Relaxed structures: P-421m BaSe3(001) on I-4 Cu2ZnSnS4(001)

1 cell of BaSe3(001) on 2 of Cu2ZnSnS4(001), with [010] along [110]; the film is strained by +4.4% and +4.4% in the plane and −2.4% along its normal. The learned potential PET-MAD placed the film on the substrate, for up to three pairs of terminations. DFT then relaxed up to 6 Å on each side of the interface, with the rest of the substrate held and the rest of the film rigid, and the same atoms of each slab alone.

The interface (12 Ba, 20 Cu, 40 S, 36 Se, 10 Sn and 10 Zn atoms), relaxed in r2SCAN+rVV10:
128
Lattice="5.3958 5.3958 0 -5.3958 5.3958 0 0 0 67.2" pbc="T T F"
Sn -2.011 4.812 7.371
Cu -0.123 2.827 8.29
S 1.45 4.235 8.489
S 3.944 6.588 8.49
S -4.053 4.078 8.591
S -1.204 6.821 8.572
Zn 2.673 2.724 9.662
Zn 2.616 7.963 9.746
Cu 0.039 0.102 9.762
Cu -0.026 5.345 9.823
S 4.023 4.155 11.107
S -1.45 4.073 11.177
S 1.371 6.588 11.196
S -3.949 6.685 11.161
Sn 0.007 2.693 12.504
Cu -2.689 5.389 12.545
Cu 2.738 5.356 12.539
Sn -0.009 8.102 12.487
S -3.968 4.091 13.937
S 1.427 4.091 13.937
S -1.427 6.701 13.937
S 3.968 6.701 13.937
Zn 0 0 15.237
Cu -2.698 2.698 15.237
Cu 2.698 2.698 15.237
Zn 0 5.396 15.237
S 1.305 1.427 16.537
S -1.305 3.968 16.537
S 1.305 6.823 16.537
S -1.305 9.364 16.537
Cu 0 2.698 17.929
Sn -2.698 5.396 17.929
Sn 2.698 5.396 17.929
Cu 0 8.094 17.929
S -1.27 1.393 19.322
S 1.27 4.003 19.322
S -1.27 6.789 19.322
S 1.27 9.399 19.322
Cu 0 0 20.622
Zn -2.698 2.698 20.622
Zn 2.698 2.698 20.622
Cu 0 5.396 20.622
S -1.393 4.125 21.922
S 4.003 4.125 21.922
S -4.003 6.666 21.922
S 1.393 6.666 21.922
Sn 0 2.698 23.314
Cu -2.698 5.396 23.314
Cu 2.698 5.396 23.314
Sn 0 8.094 23.314
S -3.968 4.091 24.706
S 1.427 4.091 24.706
S -1.427 6.701 24.706
S 3.968 6.701 24.706
Zn 0 0 26.006
Cu -2.698 2.698 26.006
Cu 2.698 2.698 26.006
Zn 0 5.396 26.006
S 1.305 1.427 27.306
S -1.305 3.968 27.306
S 1.305 6.823 27.306
S -1.305 9.364 27.306
Cu 0.028 8.125 28.647
Sn -2.694 5.397 28.676
Sn 2.701 5.394 28.724
Cu 0 2.697 28.799
S -1.233 6.786 29.968
S 1.25 9.443 30.02
S -1.326 1.356 30.206
S 1.339 4.027 30.201
Cu 0.09 5.574 31.421
Zn -2.519 8.042 31.429
Zn 2.516 8.064 31.426
Cu -0.1 10.628 31.465
S -1.37 4.111 32.476
S 1.264 1.377 32.611
S 0.753 7.298 32.775
S -0.752 8.871 32.776
Cu -2.549 5.617 33.575
Sn 0.486 3.37 33.956
Se -1.491 1.932 35.37
Se -1.662 5.911 35.692
Se -1.629 3.798 36.912
Ba 1.223 6.388 37.061
Ba 1.015 1.079 37.286
Se 3.71 3.761 37.909
Se 0.398 9.096 39.1
Se 1.697 3.773 39.204
Se -1.644 1.72 39.441
Se -1.634 5.724 39.449
Se -1.642 3.73 40.78
Ba -4.336 6.42 41.377
Ba 1.058 6.42 41.381
Se -1.637 9.118 42.079
Se 1.746 3.709 43.39
Se 0.373 9.133 43.394
Se -1.626 1.709 43.493
Se -1.654 5.736 43.492
Se -1.645 3.723 44.8
Ba -4.336 6.42 45.505
Ba 1.058 6.42 45.509
Se -1.637 9.118 46.208
Se 1.746 3.709 47.519
Se 0.373 9.133 47.522
Se -1.626 1.709 47.621
Se -1.654 5.736 47.62
Se -1.645 3.723 48.929
Ba -4.336 6.42 49.634
Ba 1.058 6.42 49.638
Se -1.637 9.118 50.336
Se 1.746 3.709 51.647
Se -1.626 1.709 51.75
Se -1.654 5.736 51.748
Se 0.373 9.133 51.651
Se -1.645 3.723 53.057
Ba -4.336 6.42 53.762
Ba 1.058 6.42 53.766
Se -1.637 9.118 54.465
Se 1.717 3.731 55.736
Se 0.405 9.123 55.736
Se -1.643 1.671 55.976
Se -1.64 5.783 55.961
Se -1.659 3.731 57.181
Ba -4.342 6.435 57.974
Ba 1.051 6.441 57.979
Se -1.634 9.129 58.411
Se 1.815 3.739 59.782
Se 0.299 9.141 59.794

The strained slab of P-421m BaSe3(001) alone (12 Ba and 36 Se atoms), relaxed in r2SCAN+rVV10:
48
Lattice="5.3958 5.3958 0 -5.3958 5.3958 0 0 0 38.4" pbc="T T F"
Se -1.611 1.765 7.024
Se -1.612 5.67 7.024
Se -1.613 3.717 8.398
Ba -4.31 6.424 8.768
Ba 1.085 6.421 8.767
Se -1.611 9.12 9.55
Se 1.749 3.723 10.78
Se 0.426 9.117 10.779
Se -1.613 1.711 11.061
Se -1.61 5.729 11.059
Se -1.612 3.72 12.375
Ba -4.309 6.417 12.993
Ba 1.085 6.417 12.997
Se -1.609 9.115 13.696
Se 1.773 3.706 15.006
Se 0.4 9.13 15.01
Se -1.599 1.706 15.109
Se -1.627 5.733 15.108
Se -1.618 3.72 16.416
Ba -4.309 6.417 17.122
Ba 1.085 6.417 17.125
Se -1.609 9.115 17.824
Se 1.773 3.706 19.135
Se 0.4 9.13 19.138
Se -1.599 1.706 19.238
Se -1.627 5.733 19.236
Se -1.618 3.72 20.545
Ba -4.309 6.417 21.25
Ba 1.085 6.417 21.254
Se -1.609 9.115 21.952
Se 1.773 3.706 23.263
Se 0.4 9.13 23.267
Se -1.599 1.706 23.366
Se -1.627 5.733 23.365
Se -1.618 3.72 24.673
Ba -4.309 6.417 25.378
Ba 1.085 6.417 25.382
Se -1.609 9.115 26.081
Se 1.745 3.728 27.352
Se 0.433 9.12 27.352
Se -1.616 1.668 27.593
Se -1.613 5.78 27.577
Se -1.632 3.728 28.798
Ba -4.315 6.432 29.59
Ba 1.079 6.438 29.595
Se -1.606 9.126 30.027
Se 1.842 3.736 31.398
Se 0.327 9.139 31.41

The interface (12 Ba, 20 Cu, 40 S, 36 Se, 10 Sn and 10 Zn atoms), relaxed in r2SCAN+rVV10:
128
Lattice="5.3958 5.3958 0 -5.3958 5.3958 0 0 0 67.2" pbc="T T F"
Cu 2.668 2.717 7.513
Zn 0.033 10.752 7.685
S -1.291 3.991 8.073
S 1.276 6.786 8.068
S 1.306 1.464 8.468
S -1.312 9.31 8.464
Cu -0.228 2.874 9.685
Sn -2.445 5.202 9.66
Sn 2.458 5.595 9.651
Cu 0.237 7.917 9.682
S -1.304 1.371 11.056
S 1.247 4.002 11.054
S -1.238 6.794 11.06
S 1.303 9.428 11.053
Zn 2.698 2.699 12.334
Cu 5.391 5.397 12.346
Zn -2.701 2.701 12.363
Cu 0.001 5.392 12.377
S -1.393 4.125 13.653
S 4.003 4.125 13.653
S -4.003 6.666 13.653
S 1.393 6.666 13.653
Sn 0 2.698 15.046
Cu -2.698 5.396 15.046
Cu 2.698 5.396 15.046
Sn 0 8.094 15.046
S -3.968 4.091 16.438
S 1.427 4.091 16.438
S -1.427 6.701 16.438
S 3.968 6.701 16.438
Zn 0 0 17.738
Cu -2.698 2.698 17.738
Cu 2.698 2.698 17.738
Zn 0 5.396 17.738
S 1.305 1.427 19.038
S -1.305 3.968 19.038
S 1.305 6.823 19.038
S -1.305 9.364 19.038
Cu 0 2.698 20.43
Sn -2.698 5.396 20.43
Sn 2.698 5.396 20.43
Cu 0 8.094 20.43
S -1.27 1.393 21.822
S 1.27 4.003 21.822
S -1.27 6.789 21.822
S 1.27 9.399 21.822
Cu 0 0 23.122
Zn -2.698 2.698 23.122
Zn 2.698 2.698 23.122
Cu 0 5.396 23.122
S -1.393 4.125 24.422
S 4.003 4.125 24.422
S -4.003 6.666 24.422
S 1.393 6.666 24.422
Sn 0 2.698 25.814
Cu -2.698 5.396 25.814
Cu 2.698 5.396 25.814
Sn 0 8.094 25.814
S -3.968 4.091 27.207
S 1.427 4.091 27.207
S -1.427 6.701 27.207
S 3.968 6.701 27.207
Cu -2.693 2.698 28.53
Cu 2.696 2.7 28.497
Zn 0.017 5.398 28.527
Zn 5.383 5.393 28.529
S 1.21 1.537 29.786
S -1.324 4.006 29.823
S 1.357 6.778 29.844
S -1.285 9.31 29.805
Sn -2.739 5.538 31.138
Cu -0.021 7.977 31.227
Cu -0.056 2.803 31.343
Sn 2.711 5.288 31.26
S 1.242 9.485 32.443
S -1.176 1.21 32.653
S -1.44 6.894 32.677
S 1.464 3.83 32.77
Cu -0.08 5.271 32.887
Zn -2.398 2.979 33.201
Se -0.236 9.04 35.318
Se -1.638 3.742 35.383
Se 1.651 9.07 36.724
Ba -0.826 0.932 36.973
Ba -0.826 6.433 37.026
Se 1.825 3.713 37.757
Se 1.846 5.749 39.005
Se -3.571 7.052 38.981
Se -1.582 3.698 39.249
Se -0.195 9.098 39.307
Se -3.563 3.703 40.606
Ba -0.876 1.005 41.213
Ba -0.876 6.399 41.209
Se 1.822 3.699 41.912
Se 1.809 5.713 43.223
Se -3.559 7.086 43.226
Se -1.56 3.717 43.324
Se -0.191 9.085 43.326
Se -3.573 3.708 44.633
Ba -0.876 1.005 45.342
Ba -0.876 6.399 45.338
Se 1.822 3.699 46.04
Se 1.809 5.713 47.351
Se -3.559 7.086 47.355
Se -1.56 3.717 47.453
Se -0.191 9.085 47.454
Se -3.573 3.708 48.761
Ba -0.876 1.005 49.47
Ba -0.876 6.399 49.466
Se 1.822 3.699 50.169
Se 1.809 5.713 51.48
Se -3.559 7.086 51.483
Se -1.56 3.717 51.581
Se -0.191 9.085 51.582
Se -3.573 3.708 52.89
Ba -0.876 1.005 53.599
Ba -0.876 6.399 53.595
Se 1.822 3.699 54.297
Se 1.831 5.741 55.569
Se -3.569 7.053 55.569
Se -1.513 3.703 55.793
Se -0.229 9.102 55.809
Se -3.565 3.722 57.014
Ba -0.855 1.011 57.812
Ba -0.861 6.405 57.806
Se 1.833 3.697 58.244
Se 1.838 5.644 59.614
Se -3.55 7.159 59.627
